Relaxed crystal structures

La3Ga4Cl (I4/mcm), relaxed in r2SCAN:
{"group": "I4/mcm", "cell": {"a": 8.198, "c": 11.42}, "sites": [["La", "4a", 0, 0, 0.25], ["La", "8h", 0.1607, 0.6607, 0], ["Ga", "16l", 0.1427, 0.6427, 0.2998], ["Cl", "4c", 0, 0, 0]]}

Ti5ZnGa2 (I4/mcm), relaxed in r2SCAN:
{"group": "I4/mcm", "cell": {"a": 10.315, "c": 4.837}, "sites": [["Ti", "4b", 0, 0.5, 0.25], ["Ti", "16k", 0.0771, 0.2243, 0], ["Ga", "8h", 0.1642, 0.6642, 0], ["Zn", "4a", 0, 0, 0.25]]}

Zr5ZnGa2 (I4/mcm), relaxed in r2SCAN:
{"group": "I4/mcm", "cell": {"a": 10.958, "c": 5.32}, "sites": [["Zr", "4b", 0, 0.5, 0.25], ["Zr", "16k", 0.0801, 0.2189, 0], ["Ga", "8h", 0.1621, 0.6621, 0], ["Zn", "4a", 0, 0, 0.25]]}

Zr5ZnGa2 (Cmcm), relaxed in r2SCAN:
{"group": "Cmcm", "cell": {"a": 14.118, "b": 8.143, "c": 5.63}, "sites": [["Zr", "8e", 0.334, 0, 0], ["Zr", "4c", 0, 0.2385, 0.25], ["Zr", "8g", 0.1213, 0.8778, 0.25], ["Zn", "4c", 0, 0.6052, 0.25], ["Ga", "8g", 0.3045, 0.6944, 0.25]]}

LuZr4Ga3 (Cmcm), relaxed in r2SCAN:
{"group": "Cmcm", "cell": {"a": 14.07, "b": 8.144, "c": 5.872}, "sites": [["Zr", "8e", 0.3327, 0, 0], ["Lu", "4c", 0, 0.2388, 0.25], ["Zr", "8g", 0.1219, 0.8801, 0.25], ["Ga", "4c", 0, 0.6092, 0.25], ["Ga", "8g", 0.3001, 0.6972, 0.25]]}

LuZr5Ga4 (P4/m), relaxed in r2SCAN:
{"group": "P4/m", "cell": {"a": 7.357, "c": 3.759}, "sites": [["Lu", "1a", 0, 0, 0], ["Zr", "1c", 0.5, 0.5, 0], ["Zr", "4k", 0.1826, 0.6695, 0.5], ["Ga", "4j", 0.3788, 0.8775, 0]]}

Zr6BeGa3 (Amm2), relaxed in r2SCAN:
{"group": "Amm2", "cell": {"a": 3.477, "b": 10.605, "c": 10.491}, "sites": [["Zr", "4d", 0, 0.25, 0.247], ["Zr", "4e", 0.5, 0.1728, 0.0054], ["Zr", "2b", 0.5, 0, 0.3053], ["Zr", "2b", 0.5, 0, 0.677], ["Be", "2a", 0, 0, 0.1109], ["Ga", "2a", 0, 0, 0.8828], ["Ga", "4d", 0, 0.1207, 0.4935]]}

Zr6ZnGa3 (Amm2), relaxed in r2SCAN:
{"group": "Amm2", "cell": {"a": 3.533, "b": 10.618, "c": 10.592}, "sites": [["Zr", "4d", 0, 0.2502, 0.247], ["Zr", "4e", 0.5, 0.1775, -0.0047], ["Zr", "2b", 0.5, 0, 0.3182], ["Zr", "2b", 0.5, 0, 0.6748], ["Zn", "2a", 0, 0, 0.1171], ["Ga", "2a", 0, 0, 0.8763], ["Ga", "4d", 0, 0.121, 0.497]]}

Hf2Zr4BeGa3 (Amm2), relaxed in r2SCAN:
{"group": "Amm2", "cell": {"a": 3.752, "b": 10.145, "c": 10.104}, "sites": [["Hf", "4d", 0, 0.2466, 0.247], ["Zr", "4e", 0.5, 0.1715, 0.0045], ["Zr", "2b", 0.5, 0, 0.3124], ["Zr", "2b", 0.5, 0, 0.6764], ["Be", "2a", 0, 0, 0.1174], ["Ga", "2a", 0, 0, 0.8812], ["Ga", "4d", 0, 0.1235, 0.4975]]}
